Relaxed structures: Fm-3m Xe(100) on I-42d ZnSnAs2(110)

8 cells of Xe(100) on 3 of ZnSnAs2(110), with [010] along [001]; the film is strained by +1.4% and −4.3% in the plane and +2.7% along its normal. The learned potential PET-MAD placed the film on the substrate, for up to three pairs of terminations. DFT then relaxed up to 6 Å on each side of the interface, with the rest of the substrate held and the rest of the film rigid, and the same atoms of each slab alone.

The interface (As66Sn33Xe48Zn33), relaxed in r2SCAN+rVV10:
180
Lattice="-9.5624 6.7572 0 -2.3812 -13.5144 0 0 0 56" pbc="T T F"
As -9.34 -5.969 7.596
As -2.171 -5.969 7.596
As -4.565 0.788 7.596
As -4.693 -9.439 7.651
As -7.087 -2.682 7.651
As -9.48 4.075 7.651
Sn -11.569 -6.929 8.279
Sn -4.4 -6.929 8.279
Zn -9.27 -3.667 8.314
Zn -2.102 -3.667 8.314
Sn -6.794 -0.172 8.279
Zn -4.495 3.09 8.314
As -8.305 -9.19 9.831
Zn -8.438 -6.714 9.777
Zn -1.269 -6.714 9.777
As -10.698 -2.432 9.831
As -3.53 -2.432 9.831
Zn -3.663 0.043 9.777
Sn -3.565 -10.164 9.903
Sn -5.959 -3.407 9.903
Sn -8.353 3.351 9.903
As -6.072 -6.02 10.037
As -8.466 0.737 10.037
As -1.298 0.737 10.037
As -9.599 -5.995 11.866
As -2.431 -5.995 11.866
As -4.824 0.762 11.866
Sn -7.156 -10.129 11.987
Zn -4.766 -6.769 12.006
Sn -9.549 -3.372 11.987
Sn -2.381 -3.372 11.987
Zn -7.16 -0.012 12.006
Zn -9.554 6.745 12.006
As -4.7 -9.221 12.093
As -7.094 -2.464 12.093
As -9.488 4.293 12.093
As -3.52 -12.59 13.953
As -5.914 -5.833 13.953
As -8.308 0.924 13.953
Zn -3.578 -10.136 14.051
Sn -8.359 -6.757 14.051
Sn -1.191 -6.757 14.051
Zn -5.972 -3.379 14.051
As -10.808 -2.613 14.148
As -3.639 -2.613 14.148
Sn -3.584 0 14.051
Zn -8.366 3.379 14.051
As -6.033 4.144 14.148
As -4.83 -9.371 16.022
As -7.223 -2.613 16.022
As -9.617 4.144 16.022
Sn -4.775 -6.757 16.119
Zn -9.556 -3.379 16.119
Zn -2.388 -3.379 16.119
Sn -7.169 0 16.119
Sn 0 0 16.119
Zn -4.781 3.379 16.119
As -9.498 -5.833 16.216
As -2.33 -5.833 16.216
As -4.723 0.924 16.216
As -8.302 -9.212 18.09
As -10.695 -2.455 18.09
As -3.527 -2.455 18.09
Sn -3.578 -10.136 18.188
Zn -8.359 -6.757 18.188
Zn -1.191 -6.757 18.188
Sn -5.972 -3.379 18.188
Zn -3.584 0 18.188
Sn -8.366 3.379 18.188
As -6.026 -5.992 18.285
As -8.42 0.765 18.285
As -1.251 0.765 18.285
As -9.611 -5.992 20.159
As -2.442 -5.992 20.159
As -4.836 0.765 20.159
Zn -4.775 -6.757 20.256
Sn -9.556 -3.379 20.256
Sn -2.388 -3.379 20.256
Zn -7.169 0 20.256
Zn 0 0 20.256
Sn -4.781 3.379 20.256
As -4.717 -9.212 20.354
As -7.111 -2.454 20.354
As -9.505 4.303 20.354
As -3.52 -12.59 22.227
As -5.914 -5.833 22.227
As -8.308 0.924 22.227
Zn -3.578 -10.136 22.325
Sn -8.359 -6.757 22.325
Sn -1.191 -6.757 22.325
Zn -5.972 -3.379 22.325
Sn -3.584 0 22.325
Zn -8.366 3.379 22.325
As -10.808 -2.613 22.422
As -3.639 -2.613 22.422
As -6.033 4.144 22.422
As -4.814 -9.38 24.288
As -7.196 -2.627 24.304
As -9.601 4.133 24.291
Zn -7.144 -10.137 24.371
Sn -4.777 -6.765 24.383
Zn -9.533 -3.371 24.374
Zn -2.372 -3.381 24.375
Sn -7.174 -0.011 24.384
Sn -9.562 6.746 24.379
As -9.495 -5.834 24.502
As -2.325 -5.843 24.512
As -4.722 0.916 24.503
As -8.3 -9.139 26.343
As -10.692 -2.385 26.354
As -3.518 -2.386 26.356
Sn -3.551 -10.148 26.463
As -6.042 -6.005 26.549
Sn -5.943 -3.387 26.494
As -8.442 0.75 26.547
As -1.268 0.749 26.541
Sn -8.338 3.367 26.466
Zn -8.43 -6.669 26.584
Zn -1.269 -6.671 26.614
Zn -3.654 0.085 26.587
Zn -11.569 -6.944 28.05
Zn -4.397 -6.944 28.058
Sn -9.269 -3.68 28.09
Sn -2.1 -3.684 28.094
Zn -6.797 -0.186 28.058
Sn -4.492 3.075 28.069
As -4.611 -9.318 28.71
As -7.01 -2.551 28.744
As -9.395 4.201 28.713
As -9.432 -6.104 28.781
As -2.272 -6.098 28.823
As -4.658 0.66 28.782
Xe -1.238 0.808 31.561
Xe -6.021 4.171 32.047
Xe -9.513 -0.875 32.093
Xe -4.848 -4.358 32.157
Xe -0.75 -3.425 32.51
Xe -4.147 -8.506 32.554
Xe -9.032 -5.045 32.592
Xe -5.359 -0.153 32.564
Xe -3.599 2.454 35.519
Xe -8.437 5.869 35.533
Xe -6.576 -6.815 35.607
Xe -2.428 -5.982 35.553
Xe -7.199 -2.603 35.585
Xe -7.815 1.63 35.584
Xe -1.824 -10.206 35.651
Xe -3.019 -1.75 35.664
Xe -4.211 -8.509 38.728
Xe -8.992 -5.13 38.728
Xe -4.811 -4.285 38.728
Xe -0.63 -3.441 38.728
Xe -9.592 -0.907 38.728
Xe -5.411 -0.062 38.728
Xe -1.23 0.782 38.728
Xe -6.011 4.161 38.728
Xe -1.82 -10.198 41.87
Xe -6.601 -6.819 41.87
Xe -2.42 -5.975 41.87
Xe -7.201 -2.596 41.87
Xe -3.02 -1.752 41.87
Xe -7.801 1.627 41.87
Xe -3.62 2.472 41.87
Xe -8.401 5.85 41.87
Xe -4.221 -8.513 45.081
Xe -9.002 -5.134 45.081
Xe -4.821 -4.289 45.081
Xe -0.639 -3.445 45.081
Xe -9.602 -0.911 45.081
Xe -5.42 -0.066 45.081
Xe -1.239 0.779 45.081
Xe -6.02 4.157 45.081
Xe -1.851 -10.213 48.311
Xe -6.632 -6.835 48.311
Xe -2.451 -5.99 48.311
Xe -7.232 -2.611 48.311
Xe -3.051 -1.767 48.311
Xe -7.832 1.612 48.311
Xe -3.651 2.457 48.311
Xe -8.432 5.835 48.311

The strained slab of Fm-3m Xe(100) alone (Xe48), relaxed in r2SCAN+rVV10:
48
Lattice="-9.5624 6.7572 0 -2.3812 -13.5144 0 0 0 30.24" pbc="T T F"
Xe -4.237 -8.521 7.108
Xe -9.007 -5.138 7.104
Xe -4.822 -4.302 7.1
Xe -0.648 -3.448 7.13
Xe -9.616 -0.915 7.115
Xe -5.429 -0.085 7.116
Xe -1.247 0.774 7.125
Xe -6.027 4.139 7.127
Xe -6.607 -6.832 10.342
Xe -7.211 -2.612 10.344
Xe -3.029 -1.762 10.349
Xe -7.81 1.617 10.344
Xe -1.834 -10.204 10.354
Xe -2.431 -5.98 10.352
Xe -3.632 2.456 10.363
Xe -8.406 5.85 10.35
Xe -4.204 -8.507 13.557
Xe -8.986 -5.129 13.557
Xe -4.804 -4.284 13.557
Xe -0.623 -3.439 13.557
Xe -9.585 -0.905 13.557
Xe -5.404 -0.061 13.557
Xe -1.223 0.784 13.557
Xe -6.004 4.163 13.557
Xe -1.814 -10.197 16.699
Xe -6.595 -6.818 16.699
Xe -2.414 -5.973 16.699
Xe -7.195 -2.595 16.699
Xe -3.014 -1.75 16.699
Xe -7.795 1.629 16.699
Xe -3.614 2.473 16.699
Xe -8.395 5.852 16.699
Xe -4.214 -8.511 19.909
Xe -8.995 -5.132 19.909
Xe -4.814 -4.288 19.909
Xe -0.633 -3.443 19.909
Xe -9.595 -0.909 19.909
Xe -5.414 -0.064 19.909
Xe -1.233 0.78 19.909
Xe -6.014 4.159 19.909
Xe -1.844 -10.212 23.14
Xe -6.626 -6.833 23.14
Xe -2.444 -5.988 23.14
Xe -7.226 -2.61 23.14
Xe -3.044 -1.765 23.14
Xe -7.826 1.614 23.14
Xe -3.644 2.458 23.14
Xe -8.426 5.837 23.14
